Relaxed point defects in ZnO (P63mc)

Each is one defect in a periodic cell, named by the atoms that it adds and removes. Nearby atoms may have rearranged, and its site needn't be the most stable one. Unless it was free, the lattice is the bulk crystal's, which may come from another functional.

As in place of one O atom (AsO35Zn36, charge -1), loosely relaxed in r2SCAN:
72
Lattice="9.7045 0 0 4.8523 8.4044 0 0 0 10.4244" pbc="T T T"
Zn 3.204 1.854 0.006
Zn 6.519 1.852 0.007
Zn 4.868 4.682 0.049
Zn 8.137 4.656 -0.001
Zn 6.477 7.532 0.01
Zn 9.708 7.475 0.007
Zn 12.945 7.529 0.008
As 9.7 1.844 1.929
O 3.321 1.867 1.972
O 6.378 1.861 1.971
O 4.86 4.676 2.01
O 8.057 4.736 1.965
O 11.36 4.734 1.965
O 6.521 7.403 1.975
O 12.883 7.391 1.972
O 9.7 7.464 1.987
Zn 4.847 0.903 2.632
Zn 3.222 3.727 2.57
Zn 6.494 3.721 2.57
Zn 8.102 6.537 2.633
Zn 11.293 6.535 2.631
Zn 4.852 6.569 2.572
Zn 1.829 0.82 2.742
Zn 7.871 0.809 2.733
Zn 9.709 3.95 2.714
O 4.858 0.921 4.601
O 3.254 3.747 4.561
O 6.467 3.744 4.562
O 4.859 6.534 4.565
O 8.108 6.549 4.603
O 11.312 6.545 4.601
O 1.713 0.896 4.727
O 8.011 0.89 4.721
O 9.714 3.824 4.703
Zn 9.712 1.865 5.036
Zn 6.433 1.908 5.241
Zn 4.862 4.677 5.21
Zn 8.047 4.689 5.231
Zn 11.38 4.688 5.236
Zn 6.469 7.423 5.244
Zn 12.953 7.419 5.242
Zn 3.293 1.916 5.25
Zn 9.713 7.476 5.265
O 9.702 1.866 7.08
O 3.277 1.901 7.205
O 6.426 1.898 7.197
O 4.853 4.672 7.189
O 8.04 4.689 7.188
O 11.371 4.689 7.193
O 6.462 7.422 7.2
O 12.944 7.419 7.198
O 9.704 7.472 7.228
Zn 9.704 3.752 7.645
Zn 1.631 0.926 7.657
Zn 8.068 0.923 7.657
Zn 4.851 0.933 7.867
Zn 3.247 3.744 7.867
Zn 6.458 3.741 7.861
Zn 4.85 6.524 7.868
Zn 8.084 6.535 7.86
Zn 11.32 6.535 7.861
O 1.687 0.91 9.611
O 8.033 0.907 9.611
O 9.713 3.817 9.601
O 4.859 0.94 9.823
O 3.245 3.745 9.832
O 6.48 3.74 9.826
O 4.858 6.55 9.832
O 8.088 6.545 9.816
O 11.328 6.546 9.817
Zn 9.714 1.884 10.072
Zn 11.291 4.656 10.423

As in place of one O atom (AsO35Zn36, charge +1, atomic moments summing to 1.5 μB), loosely relaxed in r2SCAN:
72
Lattice="9.7045 0 0 4.8523 8.4044 0 0 0 10.4244" pbc="T T T"
Zn 4.857 4.676 0.004
As 9.703 1.845 1.879
O 3.269 1.876 1.966
O 6.427 1.88 1.969
O 4.836 4.668 1.976
O 8.056 4.71 1.961
O 11.303 4.683 1.979
O 6.504 7.401 1.961
O 12.907 7.443 1.979
O 9.71 7.484 1.98
Zn 4.848 0.929 2.615
Zn 3.222 3.751 2.598
Zn 6.46 3.758 2.598
Zn 4.85 6.529 2.586
Zn 8.121 6.525 2.619
Zn 11.293 6.52 2.616
Zn 1.923 0.733 2.732
Zn 7.762 0.764 2.794
Zn 9.656 3.978 2.785
O 1.646 0.928 4.636
O 4.859 0.941 4.577
O 3.235 3.758 4.567
O 6.473 3.754 4.572
O 4.851 6.544 4.558
O 8.107 6.562 4.583
O 11.323 6.558 4.579
O 8.048 0.92 4.693
O 9.706 3.814 4.722
Zn 3.275 1.917 5.219
Zn 9.705 1.897 5.19
Zn 4.855 4.681 5.213
Zn 6.466 7.43 5.221
Zn 6.427 1.923 5.261
Zn 8.04 4.715 5.265
Zn 11.374 4.713 5.262
Zn 12.952 7.424 5.261
Zn 9.72 7.488 5.25
O 3.271 1.893 7.169
O 6.443 1.892 7.208
O 9.711 1.865 7.189
O 4.85 4.674 7.183
O 8.058 4.685 7.217
O 11.351 4.687 7.216
O 6.468 7.43 7.17
O 12.943 7.435 7.208
O 9.709 7.477 7.212
Zn 1.667 0.906 7.674
Zn 8.052 0.913 7.703
Zn 9.704 3.774 7.714
Zn 4.849 0.933 7.847
Zn 3.247 3.74 7.841
Zn 6.452 3.749 7.847
Zn 4.858 6.525 7.844
Zn 8.092 6.546 7.84
Zn 11.316 6.541 7.855
O 1.728 0.882 9.641
O 8.056 0.913 9.686
O 9.714 3.749 9.71
O 4.875 0.939 9.812
O 3.236 3.738 9.813
O 6.478 3.746 9.815
O 4.865 6.549 9.815
O 8.112 6.535 9.801
O 11.33 6.536 9.822
Zn 9.764 1.816 9.929
Zn 3.247 1.867 10.397
Zn 6.497 1.877 10.401
Zn 8.112 4.67 10.407
Zn 11.315 4.666 10.415
Zn 6.498 7.479 10.404
Zn 9.715 7.478 10.42
Zn 12.949 7.486 10.409

As in place of one O atom (AsO35Zn36, charge +3), loosely relaxed in r2SCAN:
72
Lattice="9.7045 0 0 4.8523 8.4044 0 0 0 10.4244" pbc="T T T"
Zn 9.718 7.495 0.004
O 1.439 1.043 0.104
Zn 6.475 7.366 0.115
As 1.259 1.643 1.827
O 3.049 2.019 1.925
O 4.841 4.549 1.903
O 8.177 4.494 1.943
O 11.364 4.837 1.941
O 6.358 1.855 1.955
O 6.518 7.006 2.043
O 9.662 7.526 1.977
O 12.978 7.536 1.98
Zn 9.835 3.733 2.494
Zn 4.729 6.356 2.535
Zn 4.686 0.966 2.574
Zn 6.481 3.738 2.57
Zn 3.207 3.891 2.638
Zn 8.244 6.333 2.605
Zn 11.293 6.645 2.603
Zn 7.732 0.822 2.746
Zn 6.248 8.336 3.387
O 4.812 0.974 4.527
O 9.767 3.688 4.496
O 6.475 3.767 4.535
O 4.923 6.602 4.533
O 8.095 0.986 4.613
O 3.239 3.765 4.577
O 8.133 6.52 4.58
O 11.349 6.622 4.558
O 1.615 0.794 5.091
Zn 8.139 4.613 5.139
Zn 11.325 4.748 5.137
Zn 3.278 1.936 5.244
Zn 6.409 1.927 5.199
Zn 4.87 4.685 5.196
Zn 9.721 7.521 5.21
Zn 12.989 7.474 5.216
Zn 9.671 1.92 5.294
Zn 6.557 7.068 5.55
O 8.056 4.716 7.107
O 11.325 4.749 7.094
O 3.23 1.931 7.25
O 6.405 1.917 7.151
O 4.847 4.727 7.153
O 9.684 7.508 7.174
O 12.953 7.483 7.164
Zn 1.628 0.896 7.313
O 9.669 1.903 7.391
O 6.472 7.402 7.429
Zn 7.932 0.909 7.746
Zn 9.708 3.904 7.697
Zn 4.834 0.947 7.82
Zn 3.21 3.83 7.757
Zn 6.455 3.782 7.776
Zn 11.31 6.587 7.791
Zn 4.776 6.528 7.921
Zn 8.168 6.513 7.914
O 8.014 0.954 9.749
Zn 9.612 1.964 9.661
O 3.197 3.812 9.732
O 6.471 3.757 9.75
O 9.724 3.858 9.689
O 4.813 0.954 9.799
O 11.323 6.613 9.759
O 4.831 6.577 9.869
O 8.097 6.561 9.859
Zn 3.304 1.992 10.263
Zn 6.438 1.913 10.401
Zn 4.855 4.677 10.367
Zn 8.078 4.669 10.406
Zn 11.321 4.763 10.396
Zn 12.921 7.524 10.419

As in place of one O atom (AsO35Zn36, charge +2, atomic moments summing to 2.2 μB), relaxed in r2SCAN:
72
Lattice="9.7045 0 0 4.8523 8.4044 0 0 0 10.4244" pbc="T T T"
As 9.698 1.861 1.848
O 3.262 1.871 1.966
O 6.439 1.869 1.967
O 4.855 4.669 1.965
O 8.074 4.685 1.966
O 11.342 4.685 1.965
O 6.482 7.449 1.968
O 12.927 7.44 1.969
O 9.706 7.468 1.98
Zn 4.847 0.919 2.611
Zn 3.257 3.744 2.607
Zn 6.454 3.746 2.607
Zn 4.857 6.516 2.606
Zn 8.096 6.538 2.615
Zn 11.309 6.534 2.612
Zn 7.763 0.745 2.783
Zn 1.937 0.75 2.783
Zn 9.707 4.108 2.784
O 4.856 0.932 4.57
O 3.239 3.74 4.569
O 6.475 3.738 4.57
O 4.857 6.541 4.57
O 8.094 6.543 4.575
O 11.322 6.543 4.572
O 1.647 0.925 4.669
O 8.063 0.921 4.668
O 9.71 3.768 4.669
Zn 9.708 1.87 5.237
Zn 4.858 4.674 5.213
Zn 9.71 7.476 5.233
Zn 3.288 1.908 5.255
Zn 6.427 1.907 5.257
Zn 8.041 4.695 5.257
Zn 11.381 4.698 5.257
Zn 6.467 7.42 5.256
Zn 12.951 7.417 5.256
O 3.259 1.885 7.202
O 6.441 1.885 7.204
O 9.702 1.867 7.234
O 4.852 4.67 7.179
O 8.059 4.683 7.204
O 11.349 4.683 7.203
O 6.468 7.438 7.203
O 12.941 7.437 7.202
O 9.704 7.47 7.196
Zn 1.668 0.902 7.707
Zn 8.031 0.901 7.709
Zn 9.703 3.794 7.707
Zn 4.849 0.922 7.84
Zn 3.251 3.744 7.837
Zn 6.451 3.744 7.838
Zn 4.851 6.518 7.84
Zn 8.095 6.542 7.84
Zn 11.31 6.542 7.841
O 1.668 0.916 9.712
O 8.059 0.918 9.714
O 9.716 3.794 9.713
O 4.861 0.934 9.808
Zn 9.718 1.88 9.829
O 3.242 3.739 9.808
O 6.485 3.739 9.809
O 4.863 6.548 9.81
O 8.101 6.545 9.807
O 11.327 6.547 9.809
Zn 3.253 1.876 10.395
Zn 6.472 1.875 10.396
Zn 4.863 4.676 10.415
Zn 8.095 4.683 10.401
Zn 11.341 4.684 10.396
Zn 6.486 7.472 10.402
Zn 9.713 7.477 10.418
Zn 12.948 7.472 10.399

As in place of one O atom (AsO69Zn70, atomic moments summing to 0.7 μB), relaxed in r2SCAN:
140
Lattice="9.7045 5.6029 -5.2122 3.2348 11.2058 5.2122 11.322 -2.8015 5.2122" pbc="T T T"
O 11.398 4.534 -3.259
As 9.69 7.458 -3.291
O 8.026 4.61 -3.245
Zn 6.415 3.668 -2.601
Zn 9.706 3.756 -2.638
Zn 11.535 6.322 -2.478
Zn 7.798 6.36 -2.414
O 1.687 0.901 -0.801
O 9.7 3.754 -0.654
O 6.455 3.731 -0.627
O 12.958 3.738 -0.645
O 16.185 3.742 -0.633
O 14.581 6.54 -0.631
O 12.934 9.337 -0.638
O 11.331 12.164 -0.63
O 8.025 6.5 -0.499
O 11.384 6.496 -0.529
O 9.701 9.412 -0.54
Zn 9.692 1.874 -0.066
Zn 9.712 7.477 -0.087
Zn 3.209 1.849 -0.002
Zn 6.463 1.862 0.006
Zn 12.963 1.866 -0.05
Zn 11.329 4.616 0.038
Zn 4.835 4.66 0.009
Zn 14.571 4.675 -0.004
Zn 17.828 4.654 -0.016
Zn 12.981 7.488 0.026
Zn 16.209 7.462 -0.009
Zn 8.046 10.304 0.021
Zn 11.354 10.302 0.024
Zn 14.551 10.271 -0.014
Zn 12.947 13.111 -0.01
Zn 8.084 4.612 0.06
Zn 6.422 7.499 0.056
O 9.682 1.89 1.904
O 12.974 1.889 1.919
O 9.698 7.47 1.921
O 19.33 7.605 1.948
O 17.754 10.309 1.943
O 16.184 13.029 1.945
O 4.88 -0.943 1.967
O 3.284 1.836 1.983
O 6.496 1.875 1.977
O 16.16 1.862 1.982
O 17.723 4.645 1.97
O 1.619 4.739 1.981
O 4.826 4.656 1.983
O 8.073 4.656 2.017
O 11.311 4.651 2
O 14.525 4.675 1.966
O 6.447 7.468 2.013
O 12.94 7.474 1.995
O 16.177 7.459 1.968
O 8.06 10.271 1.987
O 11.322 10.273 1.993
O 14.539 10.266 1.967
O 9.683 13.039 1.96
O 12.927 13.083 1.967
Zn 11.325 0.985 2.449
Zn 4.91 0.919 2.605
Zn 8.111 0.934 2.592
Zn 14.537 0.927 2.611
Zn 3.197 3.717 2.592
Zn 6.445 3.733 2.617
Zn 9.696 3.722 2.616
Zn 12.929 3.729 2.616
Zn 16.099 3.725 2.612
Zn 4.834 6.52 2.615
Zn 8.094 6.545 2.576
Zn 11.3 6.539 2.569
Zn 14.558 6.537 2.591
Zn 17.812 6.529 2.573
Zn 6.45 9.339 2.614
Zn 9.69 9.323 2.566
Zn 12.931 9.337 2.612
Zn 16.168 9.335 2.564
Zn 19.374 9.443 2.59
Zn 8.066 12.13 2.614
Zn 11.316 12.145 2.586
Zn 14.548 12.142 2.566
Zn 17.812 12.156 2.573
Zn 16.251 14.865 2.597
Zn 20.954 6.824 2.716
O 9.664 -1.89 4.433
O 11.327 1.022 4.404
O 9.69 9.333 4.548
O 17.819 12.159 4.545
O 8.115 0.921 4.57
O 14.539 0.924 4.589
O 6.465 3.729 4.59
O 9.702 3.74 4.58
O 12.942 3.737 4.588
O 16.165 3.727 4.586
O 4.843 6.538 4.588
O 8.091 6.543 4.556
O 11.309 6.532 4.552
O 14.557 6.523 4.559
O 17.801 6.526 4.555
O 6.468 9.338 4.578
O 12.928 9.334 4.588
O 16.183 9.344 4.55
O 3.239 9.372 4.571
O 19.412 9.355 4.561
O 8.085 12.142 4.587
O 11.307 12.15 4.556
O 14.563 12.15 4.552
O 21.033 12.151 4.577
Zn 11.343 -0.911 4.825
Zn 16.174 7.464 5.147
Zn 9.739 1.862 5.193
Zn 12.911 1.859 5.209
Zn 8.088 4.678 5.181
Zn 11.318 4.672 5.198
Zn 14.552 4.67 5.217
Zn 12.934 7.446 5.167
Zn 6.474 7.471 5.182
Zn 9.704 7.473 5.19
Zn 4.863 10.311 5.198
Zn 8.084 10.267 5.198
Zn 11.293 10.282 5.164
Zn 14.556 10.275 5.151
Zn 17.799 10.3 5.164
Zn 21.025 10.286 5.2
Zn 19.423 13.086 5.215
Zn 22.648 13.112 5.195
O 16.18 7.448 7.116
O 12.947 7.453 7.138
O 11.307 10.293 7.136
O 14.566 10.282 7.14
O 17.821 10.296 7.132
O 11.324 4.702 7.18
O 14.573 4.695 7.19
O 9.722 7.485 7.167
Zn 12.92 9.331 7.682
Zn 16.214 9.322 7.668
Zn 12.951 3.799 7.819
Zn 11.332 6.563 7.814
Zn 14.568 6.563 7.805
Zn 9.731 9.34 7.816
